Relaxed structures from a DFT study of an O vacancy near the interface of amorphous Al2O3 on amorphous InGaZn4O7

They can include metastable forms and reference structures, such as a clean host or a free molecule. Learned potentials proposed many of the starting structures, and made any amorphous part.

A reaction's end (Al52Ga11H2In11O154Zn44, charge +2), relaxed in r2SCAN:
274
Lattice="11 0 0 0 11 0 0 0 25.5228" pbc="T T T"
O 2.169 0.287 0.009
Al 3.613 1.314 0.04
Zn 3.576 4.379 0.025
O 5.576 3.947 0.145
Zn 0.546 1.303 0.172
Al 10.632 4.565 0.318
Zn 2.256 6.903 0.312
O 8.517 7.622 0.267
Zn 5.053 8.593 0.349
Zn 10.509 7.874 0.379
Ga 6.649 0.465 0.498
In 7.339 5.68 0.499
O 6.995 9.687 0.576
O 3.183 8.79 0.774
Zn 8.624 2.29 1.379
O 2.967 5.564 1.43
O 5.991 7.134 1.406
O 3.986 1.831 1.698
O 10.428 1.553 1.831
O 7.763 4.027 2.004
O 6.906 1.35 2.108
O 10.769 4.495 2.136
O 0.836 7.564 2.072
In 7.714 8.441 2.12
In 5.705 3.146 2.274
Zn 4.435 6.477 2.376
Zn 1.342 5.682 2.577
Zn 2.341 8.856 2.603
Zn 10.731 10.891 2.799
Ga 3.084 0.906 3.045
O 9.541 9.374 2.953
O 1.69 10.653 3.047
Zn 0.361 2.738 3.152
O 8.502 6.805 3.225
O 4.828 4.804 3.29
Zn 10.536 7.721 3.526
In 9.014 4.699 3.576
O 3.785 7.879 3.593
O 6.971 9.575 3.689
O 2.179 2.389 3.788
O 4.443 10.944 3.825
Zn 6.377 0.586 3.852
O 5.544 2.449 4.394
O 1.946 5.426 4.446
Zn 5.233 8.953 4.426
Ga 8.694 9.989 4.63
O 10.248 3.31 4.703
In 3.406 3.812 4.657
O 10.324 0.115 4.822
Zn 5.708 5.675 4.792
O 0.99 8.386 4.805
O 7.57 4.957 5.134
O 10.071 6.259 5.098
Ga 8.118 6.918 5.115
Zn 2.645 7.251 5.063
Zn 1.114 10.344 5.189
O 7.72 0.385 5.416
O 6.314 7.351 5.432
Zn 4.394 0.549 5.686
In 0.39 4.786 5.795
O 8.91 8.527 5.823
Zn 9.483 1.546 5.93
O 4.665 4.597 6.076
O 2.531 0.272 6.165
In 6.499 3.23 6.164
O 5.056 9.707 6.242
In 10.834 7.959 6.526
O 1.859 3.59 6.686
O 3.285 7.657 6.829
Zn 6.684 10.704 6.938
Zn 1.58 1.641 7.028
O 5.504 1.413 7.068
O 8.261 2.507 7.133
Zn 5.47 8.067 7.213
Zn 2.976 9.585 7.33
O 0.855 9.504 7.41
O 0.483 6.187 7.518
H 8.5 6.21 7.469
H 8.174 6.887 7.514
O 10.763 1.503 7.591
Zn 4.656 5.091 7.935
O 6.193 3.952 8.239
Zn 2.322 6.825 8.244
Zn 9.741 2.896 8.523
Ga 2.01 3.827 8.549
O 5.611 6.693 8.549
O 6.793 9.507 8.453
Zn 4.282 1.203 8.559
Zn 0.137 10.833 8.603
Zn 7.02 2.259 8.719
O 2.624 2.125 8.891
O 3.883 10.316 8.912
O 3.115 5.154 9.121
Zn 10.393 5.67 9.148
Zn 7.095 5.423 9.189
O 8.828 4.558 9.292
O 0.441 3.963 9.481
O 9.616 10.297 9.733
In 8.245 8.782 9.755
O 2.37 7.742 9.882
O 5.75 1.372 9.952
O 8.592 2.11 10.059
Zn 5.655 10.28 10.055
O 1.218 0.019 10.248
O 10.404 7.219 10.27
Zn 5.428 7.302 10.359
O 7.511 7.014 10.476
In 2.862 9.635 10.673
Ga 8.63 0.492 10.879
In 2.201 1.733 10.989
Ga 8.472 3.702 11.117
Ga 1.064 7.323 11.079
O 6.637 4.003 11.238
Zn 3.454 5.151 11.212
O 4.799 8.88 11.242
O 7.333 10.226 11.211
Ga 5.454 2.533 11.349
O 3.75 3.231 11.487
Zn 0.487 4.378 11.47
Zn 10.884 10.143 11.468
O 3.541 0.331 11.779
O 9.663 4.94 11.838
Zn 8.998 6.889 11.809
O 4.93 6.17 11.928
O 1.702 5.813 12.036
O 1.202 8.871 12.053
O 0.757 2.637 12.197
O 9.758 0.456 12.297
O 9.388 8.654 12.599
O 8.435 2.662 12.835
Zn 6.454 5.337 12.76
O 5.694 1.626 13.047
Zn 4.736 7.866 12.989
Zn 7.768 9.591 13.057
Ga 10.184 2.05 13.213
Al 4.183 0.533 13.379
O 8.005 6.23 13.596
Zn 10.989 8.592 13.683
Zn 9.664 5.286 13.831
O 3.003 7.539 13.855
Zn 4.309 3.3 14.028
Al 1.999 6.081 14.03
Ga 7.107 2.436 14.097
O 6.359 8.33 14.079
Zn 1.621 2.627 14.173
O 2.695 4.42 14.198
O 0.197 6.669 14.195
O 3.266 1.664 14.258
O 6.17 4.084 14.291
O 4.237 9.976 14.297
O 0.23 1.241 14.44
O 10.458 3.689 14.39
O 7.188 10.662 14.569
O 1.224 9.615 14.824
Al 2.852 8.926 14.924
Al 7.567 7.31 14.968
Al 5.783 9.761 15.246
Al 0.351 10.974 15.566
O 7.801 1.895 15.728
O 9.069 7.792 15.812
O 9.687 10.396 15.922
Al 8.116 0.185 15.955
Al 5.873 4.773 16.043
O 4.317 5.69 15.973
O 1.789 6.004 15.954
Al 0.149 6.715 16.036
O 4.583 3.247 16.126
Al 10.739 3.74 16.111
Al 2.94 4.431 16.123
O 1.478 3.23 16.235
O 6.788 6.37 16.202
O 5.318 0.148 16.529
O 10.088 5.391 16.555
O 3.181 8.416 16.569
O 6.416 8.904 16.673
O 7.379 4.141 16.956
Al 9.711 8.951 16.962
O 0.872 0.503 17.079
Al 4.816 1.777 17.075
O 0.318 8.19 17.056
O 9.829 2.832 17.241
Al 3.497 6.487 17.386
Al 1.591 1.972 17.522
Al 7.933 2.51 17.522
Al 8.538 5.342 17.526
O 7.725 0.048 17.704
Al 6.41 7.45 17.774
Al 1.914 8.649 17.813
O 3.265 1.516 17.907
O 3.042 4.721 17.901
Al 6.076 10.248 17.961
O 6.138 2.323 18.182
O 5.012 6.538 18.404
O 7.771 6.585 18.538
O 2.403 7.186 18.605
O 9.442 9.423 18.655
O 2.214 10.022 18.835
O 1.07 2.924 18.91
O 5.951 8.81 19.042
O 8.75 1.9 19.112
Al 10.174 3.052 19.103
O 9.164 4.564 19.078
Al 8.924 0.138 19.239
Al 3.314 0.34 19.238
O 5.074 0.119 19.31
Al 2.483 4.169 19.451
Al 5.714 3.077 19.704
O 6.432 4.673 20.038
O 3.906 3.08 20.067
O 1.114 5.268 20.058
Al 8.166 5.607 20.129
Al 5.17 5.915 20.051
O 0.702 8.393 20.131
Al 9.975 8.499 20.053
O 10.659 0.228 20.255
Al 1.992 6.943 20.311
Al 1.173 10.123 20.406
O 9.303 6.989 20.451
Al 5.003 8.639 20.535
O 3.549 5.561 20.614
O 7.737 10.778 20.554
Al 6.085 0.324 20.845
O 2.431 0.418 20.785
O 10.512 2.997 20.947
O 3.276 8.328 20.959
O 5.862 2.043 21.134
O 5.831 7.155 21.154
Al 0.56 4.326 21.412
Al 10.731 1.394 21.671
O 9.506 9.163 21.655
O 5.278 9.963 21.65
Al 4.192 2.595 21.809
O 2.174 3.723 22.043
O 8.37 5.509 21.996
O 1.803 6.616 22.123
Al 9.013 7.26 22.18
Al 8.374 10.442 22.234
O 0.94 10.04 22.353
O 9.229 1.071 22.534
Al 3.262 5.319 22.48
Al 2.333 0.291 22.578
Al 2.938 8.056 22.727
O 3.937 1.126 22.782
O 4.667 4.043 22.773
O 6.819 0.291 22.996
O 1.049 1.586 22.959
O 10.783 4.776 22.961
Al 5.936 7.213 23.025
O 7.621 7.88 23.021
O 4.178 6.818 23.133
Al 8.953 4.532 23.297
O 10.407 7.462 23.287
O 7.539 3.335 23.354
Al 10.593 9.285 23.357
Al 5.054 10.545 23.377
Al 7.888 1.621 23.535
O 3.241 9.821 23.492
Al 0.797 6.326 23.639
Al 1.637 3.242 23.779
Al 6.011 4.159 23.897
O 8.934 9.886 23.918
O 2.273 5.072 24.083
O 6.471 5.831 24.085
O 5.744 8.833 24.088
O 1.908 7.843 24.213
Al 7.685 8.813 24.571
O 3.021 2.72 24.779
Al 2.102 9.54 25.006
O 5.046 0.382 25.088
O 0.384 3.146 25.123
O 9.026 4.712 25.087
O 0.275 9.52 25.081
O 8.009 1.454 25.264
O 0.325 6.115 25.416

A reaction's end (Al52Ga11H2In11O154Zn44, charge +2), relaxed in HSE06:
274
Lattice="11 0 0 0 11 0 0 0 25.5228" pbc="T T T"
Al 3.609 1.31 0.009
Zn 0.547 1.34 0.127
O 5.572 3.948 0.143
Zn 3.584 4.341 0.067
Zn 2.357 6.827 0.14
Al 10.637 4.603 0.306
O 8.516 7.634 0.272
Zn 5.061 8.614 0.338
Zn 10.533 7.891 0.441
Ga 6.65 0.473 0.482
In 7.35 5.715 0.496
O 6.993 9.695 0.556
O 3.171 8.769 0.724
Zn 8.6 2.325 1.349
O 2.955 5.593 1.413
O 5.976 7.148 1.405
O 3.964 1.845 1.666
O 10.422 1.596 1.787
O 7.76 4.073 1.99
O 6.883 1.376 2.074
O 10.76 4.531 2.119
In 7.697 8.445 2.107
O 0.753 7.609 2.155
In 5.714 3.179 2.26
Zn 4.403 6.519 2.389
Zn 1.32 5.748 2.543
Zn 2.307 8.861 2.517
Zn 10.66 10.923 2.717
O 9.496 9.405 2.909
Ga 3.052 0.952 3.012
O 1.655 10.673 2.999
Zn 0.331 2.786 3.133
O 8.479 6.818 3.231
O 4.781 4.823 3.26
In 8.986 4.73 3.585
Zn 10.477 7.775 3.627
O 3.71 7.921 3.593
O 6.915 9.626 3.608
O 2.16 2.419 3.779
O 4.365 0.024 3.87
Zn 6.294 0.658 3.85
O 5.613 2.537 4.328
O 1.917 5.461 4.438
Zn 5.229 8.953 4.375
In 3.376 3.855 4.627
Ga 8.621 10.034 4.558
O 10.232 3.363 4.683
O 10.267 0.158 4.756
Zn 5.707 5.611 4.777
O 0.876 8.425 4.976
Zn 1.06 10.379 4.996
O 7.557 4.962 5.15
Ga 8.063 6.933 5.114
Zn 2.558 7.321 5.081
O 10.011 6.28 5.169
O 7.681 0.435 5.359
O 6.248 7.328 5.366
O 8.844 8.572 5.706
Zn 4.194 0.385 5.771
In 0.38 4.815 5.779
Zn 9.425 1.523 5.938
O 4.621 4.583 6.071
In 6.454 3.196 6.17
O 5.118 9.695 6.178
O 2.323 0.115 6.257
In 10.662 7.944 6.649
O 1.788 3.555 6.693
O 3.228 7.684 6.861
Zn 6.616 10.806 6.885
O 5.338 1.448 6.979
Zn 1.526 1.629 7.069
Zn 5.286 8.034 7.107
O 8.205 2.46 7.164
O 0.534 6.134 7.507
Zn 2.689 9.526 7.508
O 10.705 1.412 7.621
Zn 4.678 5.121 7.935
O 0.734 9.155 7.927
H 9.182 7.61 8.076
O 6.231 4.016 8.202
Zn 2.29 6.829 8.306
Ga 1.999 3.824 8.542
O 5.662 6.763 8.504
O 6.771 9.823 8.512
Zn 4.262 1.183 8.572
Zn 9.716 2.833 8.552
Zn 0.089 10.813 8.704
Zn 7.02 2.346 8.795
O 2.585 2.116 8.905
O 3.816 10.315 8.897
Zn 7.191 5.544 9.029
O 3.129 5.13 9.107
Zn 10.403 5.614 9.061
In 8.281 8.715 9.234
O 8.829 4.571 9.287
O 0.447 3.947 9.508
H 0.013 7.915 9.541
O 9.574 10.215 9.826
O 5.714 1.439 9.939
O 2.589 7.685 9.988
O 8.607 2.126 10.115
O 10.795 7.21 10.183
Zn 5.727 10.347 10.154
O 1.214 0.012 10.326
O 7.577 7.133 10.393
Zn 5.494 7.367 10.351
In 2.904 9.677 10.689
Ga 8.624 0.466 10.906
In 2.202 1.735 11.009
Ga 8.482 3.75 11.14
Zn 3.551 5.125 11.202
O 6.65 3.978 11.303
Ga 1.371 7.279 11.265
O 4.828 8.922 11.261
Ga 5.458 2.523 11.392
O 7.261 10.398 11.373
O 3.756 3.221 11.499
Zn 0.478 4.382 11.488
Zn 10.853 10.081 11.516
O 3.575 0.366 11.798
O 9.669 5.072 11.788
O 4.986 6.206 11.911
Zn 8.835 7.01 11.862
O 1.787 5.725 12.127
O 1.265 8.876 12.098
O 0.781 2.652 12.223
O 9.791 0.482 12.304
O 9.456 8.667 12.642
Zn 6.446 5.319 12.801
O 8.494 2.741 12.885
Zn 4.77 7.9 12.988
O 5.702 1.663 13.107
Zn 7.801 9.636 13.061
Ga 10.216 2.051 13.222
Al 4.2 0.539 13.407
O 8.012 6.248 13.616
Zn 0.036 8.579 13.747
Zn 9.71 5.328 13.809
O 3.034 7.539 13.884
Ga 7.152 2.462 14.122
Zn 4.342 3.26 14.104
Al 2.071 6.061 14.124
O 6.384 8.344 14.099
Zn 1.637 2.644 14.207
O 3.264 1.645 14.29
O 6.194 4.09 14.34
O 2.747 4.405 14.278
O 0.265 6.667 14.251
O 4.264 9.981 14.319
O 10.522 3.746 14.399
O 0.222 1.282 14.501
O 7.22 10.664 14.616
Al 2.878 8.939 14.947
O 1.258 9.647 14.855
Al 7.574 7.328 14.999
Al 5.814 9.768 15.266
Al 0.374 10.998 15.601
O 7.828 1.904 15.756
O 9.071 7.811 15.832
Al 8.141 0.194 15.988
O 4.343 5.677 16.016
O 1.844 6.011 16.022
O 9.715 10.409 15.953
Al 10.765 3.758 16.123
Al 5.9 4.779 16.077
Al 0.201 6.707 16.085
O 4.607 3.236 16.175
Al 2.989 4.401 16.183
O 6.799 6.377 16.223
O 1.499 3.242 16.281
O 5.336 0.149 16.558
O 10.118 5.408 16.59
O 3.193 8.423 16.588
O 6.418 8.9 16.694
O 7.401 4.152 16.979
Al 9.729 8.958 16.974
O 0.89 0.519 17.115
Al 4.84 1.766 17.122
O 0.336 8.198 17.069
O 9.848 2.867 17.258
Al 3.495 6.483 17.402
Al 7.959 2.528 17.54
Al 1.607 1.984 17.561
Al 8.566 5.345 17.551
O 7.741 0.038 17.727
Al 6.417 7.451 17.791
Al 1.93 8.657 17.826
O 3.281 1.519 17.94
O 3.076 4.715 17.948
Al 6.095 10.245 17.977
O 6.165 2.331 18.212
O 5.01 6.563 18.428
O 7.775 6.58 18.552
O 2.399 7.187 18.612
O 9.465 9.428 18.666
O 1.086 2.93 18.946
O 2.223 10.023 18.854
O 8.782 1.899 19.106
Al 10.191 3.062 19.116
O 9.169 4.567 19.105
O 5.975 8.816 19.061
Al 8.939 0.139 19.247
O 5.086 0.123 19.321
Al 3.325 0.334 19.258
Al 2.498 4.174 19.491
Al 5.724 3.087 19.723
O 3.921 3.084 20.101
O 6.43 4.685 20.05
O 1.118 5.277 20.062
Al 8.165 5.617 20.138
Al 5.169 5.923 20.063
O 0.71 8.403 20.15
Al 9.985 8.507 20.065
O 10.665 0.235 20.267
Al 1.994 6.946 20.313
Al 1.173 10.133 20.418
O 9.302 7.001 20.455
Al 5.014 8.641 20.538
O 3.552 5.563 20.628
O 7.75 10.792 20.559
O 2.434 0.418 20.797
Al 6.099 0.328 20.856
O 10.515 3.008 20.961
O 3.287 8.326 20.951
O 5.881 2.05 21.147
O 5.828 7.159 21.168
Al 0.554 4.346 21.415
O 5.28 9.969 21.648
Al 10.738 1.402 21.677
O 9.501 9.171 21.657
Al 4.226 2.596 21.828
O 8.362 5.528 21.998
O 2.16 3.758 22.056
O 1.804 6.617 22.117
Al 9.002 7.279 22.176
Al 8.386 10.459 22.235
O 0.929 10.066 22.368
O 9.233 1.087 22.538
Al 3.257 5.329 22.486
Al 2.332 0.306 22.584
Al 2.942 8.068 22.706
O 3.94 1.134 22.79
O 4.667 4.049 22.789
O 6.822 0.302 22.981
O 1.053 1.606 22.961
O 10.773 4.807 22.956
Al 5.932 7.226 23.032
O 7.618 7.885 23.03
O 4.171 6.832 23.145
Al 8.947 4.558 23.299
O 10.393 7.476 23.275
O 7.54 3.356 23.359
Al 10.591 9.289 23.366
Al 5.054 10.543 23.37
Al 7.882 1.638 23.518
O 3.243 9.829 23.474
Al 0.767 6.35 23.615
Al 1.638 3.27 23.774
Al 6.013 4.175 23.909
O 8.934 9.897 23.913
O 2.286 5.105 24.098
O 6.464 5.846 24.1
O 5.741 8.843 24.075
O 1.882 7.875 24.16
Al 7.692 8.822 24.569
O 3.006 2.725 24.771
Al 2.089 9.545 24.976
O 5.045 0.379 25.078
O 0.386 3.188 25.105
O 9.029 4.742 25.082
O 0.268 9.523 25.087
O 8.001 1.464 25.241
O 0.34 6.151 25.41
O 2.161 0.292 25.498

A reaction's end (Al52Ga11H2In11O154Zn44, charge +2), relaxed in HSE06:
274
Lattice="11 0 0 0 11 0 0 0 25.5228" pbc="T T T"
Al 3.618 1.321 0.011
Zn 3.586 4.389 0.016
Zn 0.55 1.325 0.145
O 5.586 3.963 0.137
Al 10.639 4.587 0.29
Zn 2.253 6.927 0.301
O 8.517 7.634 0.262
Zn 5.056 8.598 0.325
Zn 10.507 7.887 0.35
Ga 6.655 0.468 0.474
In 7.341 5.696 0.488
O 7.002 9.692 0.563
O 3.184 8.81 0.745
Zn 8.623 2.292 1.358
O 2.978 5.588 1.411
O 5.983 7.143 1.374
O 3.997 1.842 1.669
O 10.435 1.557 1.816
O 7.776 4.04 1.98
O 6.908 1.348 2.078
O 10.781 4.521 2.1
O 0.857 7.588 2.066
In 7.708 8.441 2.103
In 5.734 3.154 2.26
Zn 4.443 6.486 2.374
Zn 1.351 5.698 2.553
Zn 2.366 8.888 2.568
Zn 10.691 10.897 2.781
Ga 3.091 0.946 3.018
O 9.539 9.344 2.968
O 1.687 10.688 3.024
Zn 0.352 2.77 3.135
O 8.373 6.779 3.201
O 4.831 4.804 3.277
In 9.017 4.734 3.539
Zn 10.596 7.75 3.541
O 3.787 7.903 3.581
O 6.975 9.583 3.664
O 4.425 0 3.84
O 2.194 2.425 3.767
Zn 6.371 0.612 3.852
O 5.669 2.484 4.345
O 1.958 5.466 4.438
Zn 5.263 8.935 4.419
In 3.386 3.865 4.621
Ga 8.671 9.959 4.634
O 10.258 3.382 4.658
O 10.294 0.101 4.816
Zn 5.747 5.609 4.801
O 1.012 8.443 4.849
O 10.12 6.33 4.962
Ga 8.094 6.925 5.083
Zn 2.658 7.301 5.07
Zn 1.127 10.398 5.081
O 7.617 4.965 5.16
O 7.713 0.348 5.434
O 6.287 7.324 5.418
Zn 4.299 0.46 5.719
In 0.379 4.84 5.761
O 8.882 8.495 5.847
Zn 9.428 1.454 6.007
O 4.648 4.555 6.064
O 2.439 0.246 6.212
In 6.459 3.166 6.18
O 5.072 9.691 6.217
In 10.819 7.995 6.523
H 8.997 4.643 6.598
O 1.786 3.615 6.702
O 3.261 7.672 6.861
Zn 6.63 10.733 6.948
O 5.403 1.415 7.035
Zn 1.533 1.672 7.046
O 8.196 2.435 7.18
H 9.438 4.909 7.151
Zn 5.403 8.053 7.188
Zn 2.84 9.573 7.417
O 0.448 6.223 7.497
O 10.72 1.478 7.623
O 0.807 9.415 7.577
Zn 4.648 5.092 7.932
O 6.205 3.981 8.207
Zn 2.267 6.845 8.274
O 5.63 6.701 8.536
O 6.733 9.601 8.501
Zn 4.236 1.215 8.571
Zn 9.714 2.876 8.574
Ga 1.973 3.844 8.558
Zn 0.11 10.829 8.662
Zn 6.996 2.312 8.791
O 2.573 2.141 8.907
O 3.823 10.336 8.93
O 3.1 5.159 9.102
Zn 7.148 5.495 9.076
Zn 10.383 5.688 9.167
O 8.805 4.573 9.35
O 0.415 3.983 9.499
In 8.16 8.869 9.763
O 9.582 10.312 9.787
O 2.413 7.729 9.932
O 5.702 1.409 9.965
O 8.57 2.131 10.112
Zn 5.614 10.334 10.098
O 1.204 0.021 10.299
O 10.467 7.18 10.335
O 7.542 7.067 10.439
Zn 5.438 7.308 10.362
In 2.848 9.643 10.702
Ga 8.631 0.522 10.942
In 2.185 1.732 11.012
Ga 1.11 7.312 11.133
Ga 8.442 3.729 11.161
Zn 3.461 5.152 11.231
O 4.795 8.892 11.241
O 6.613 3.982 11.302
O 7.313 10.281 11.261
Ga 5.422 2.535 11.393
O 3.721 3.23 11.484
Zn 0.466 4.39 11.502
Zn 10.856 10.109 11.497
O 3.538 0.341 11.801
Zn 9.013 6.917 11.795
O 9.644 4.946 11.88
O 4.939 6.188 11.932
O 1.72 5.798 12.082
O 1.217 8.872 12.084
O 0.757 2.645 12.22
O 9.777 0.471 12.331
O 9.405 8.674 12.621
Zn 6.444 5.34 12.795
O 8.436 2.659 12.875
Zn 4.731 7.888 12.992
O 5.677 1.638 13.087
Zn 7.777 9.6 13.085
Ga 10.19 2.064 13.244
Al 4.169 0.541 13.405
O 7.996 6.258 13.611
Zn 0.003 8.592 13.72
Zn 9.658 5.316 13.864
O 3.009 7.55 13.887
Ga 7.107 2.442 14.128
Zn 4.313 3.289 14.098
Al 2.018 6.085 14.068
O 6.356 8.351 14.094
Zn 1.618 2.646 14.198
O 2.707 4.426 14.242
O 0.217 6.677 14.238
O 3.253 1.667 14.28
O 6.17 4.085 14.328
O 4.235 9.989 14.323
O 10.465 3.716 14.414
O 0.221 1.272 14.49
O 7.194 10.674 14.598
O 1.229 9.64 14.856
Al 7.553 7.328 14.988
Al 2.85 8.939 14.952
Al 5.786 9.776 15.262
Al 0.354 10.997 15.6
O 7.798 1.901 15.761
O 9.046 7.817 15.831
O 9.691 10.413 15.949
Al 8.114 0.192 15.986
O 4.321 5.688 16
O 1.811 6.015 15.991
Al 10.747 3.757 16.129
Al 5.877 4.782 16.07
Al 0.176 6.716 16.07
O 4.589 3.249 16.166
Al 2.949 4.435 16.158
O 6.777 6.382 16.215
O 1.481 3.248 16.266
O 5.324 0.16 16.55
O 10.096 5.41 16.577
O 3.175 8.423 16.591
O 6.401 8.909 16.686
O 7.385 4.158 16.972
Al 9.71 8.961 16.972
O 0.872 0.528 17.11
Al 4.827 1.78 17.113
O 0.315 8.197 17.071
O 9.829 2.866 17.26
Al 3.491 6.495 17.398
Al 1.596 1.991 17.55
Al 7.941 2.532 17.538
Al 8.549 5.348 17.547
O 7.726 0.037 17.726
Al 6.408 7.456 17.783
Al 1.91 8.654 17.831
O 3.269 1.523 17.929
O 3.051 4.73 17.928
Al 6.08 10.25 17.973
O 6.151 2.338 18.206
O 5.006 6.558 18.418
O 7.767 6.588 18.545
O 2.395 7.19 18.614
O 9.454 9.433 18.665
O 2.215 10.027 18.845
O 1.073 2.942 18.933
O 8.764 1.902 19.108
Al 10.177 3.063 19.115
O 9.161 4.573 19.099
O 5.959 8.818 19.052
Al 8.928 0.142 19.244
Al 3.317 0.339 19.246
O 5.077 0.127 19.315
Al 2.491 4.184 19.476
Al 5.717 3.093 19.721
O 6.429 4.689 20.048
O 3.915 3.095 20.082
O 1.118 5.28 20.07
Al 8.162 5.625 20.135
Al 5.169 5.928 20.056
O 0.708 8.406 20.139
Al 9.982 8.513 20.06
O 10.661 0.236 20.26
Al 1.998 6.951 20.317
Al 1.173 10.137 20.411
O 9.296 7.011 20.451
Al 5.01 8.646 20.537
O 3.552 5.57 20.622
O 7.743 10.789 20.559
Al 6.092 0.334 20.848
O 2.432 0.426 20.787
O 10.512 3.004 20.955
O 3.286 8.331 20.957
O 5.864 2.052 21.142
O 5.834 7.165 21.157
Al 0.561 4.332 21.413
O 5.279 9.975 21.645
Al 10.737 1.399 21.672
O 9.512 9.176 21.659
Al 4.198 2.604 21.816
O 2.176 3.736 22.039
O 8.377 5.526 21.993
O 1.813 6.628 22.121
Al 9.016 7.274 22.178
Al 8.381 10.455 22.233
O 0.938 10.065 22.353
O 9.236 1.08 22.534
Al 3.263 5.329 22.48
Al 2.334 0.306 22.575
Al 2.951 8.061 22.72
O 3.935 1.137 22.785
O 4.669 4.049 22.781
O 6.823 0.303 22.983
O 1.054 1.602 22.953
O 10.785 4.794 22.955
Al 5.942 7.222 23.02
O 7.626 7.887 23.02
O 4.185 6.825 23.134
O 7.548 3.351 23.349
Al 8.956 4.551 23.292
O 10.413 7.475 23.279
Al 10.596 9.296 23.345
Al 5.056 10.552 23.366
Al 7.889 1.635 23.517
O 3.245 9.831 23.475
Al 0.803 6.34 23.626
Al 1.641 3.261 23.77
Al 6.02 4.172 23.894
O 8.936 9.894 23.912
O 2.275 5.086 24.075
O 6.479 5.841 24.079
O 5.75 8.845 24.07
O 1.911 7.86 24.194
Al 7.687 8.821 24.562
O 3.014 2.734 24.776
Al 2.102 9.555 24.979
O 5.051 0.387 25.072
O 0.383 3.165 25.102
O 9.03 4.739 25.075
O 0.278 9.532 25.065
O 8.009 1.461 25.241
O 0.332 6.138 25.401
O 2.172 0.3 25.504
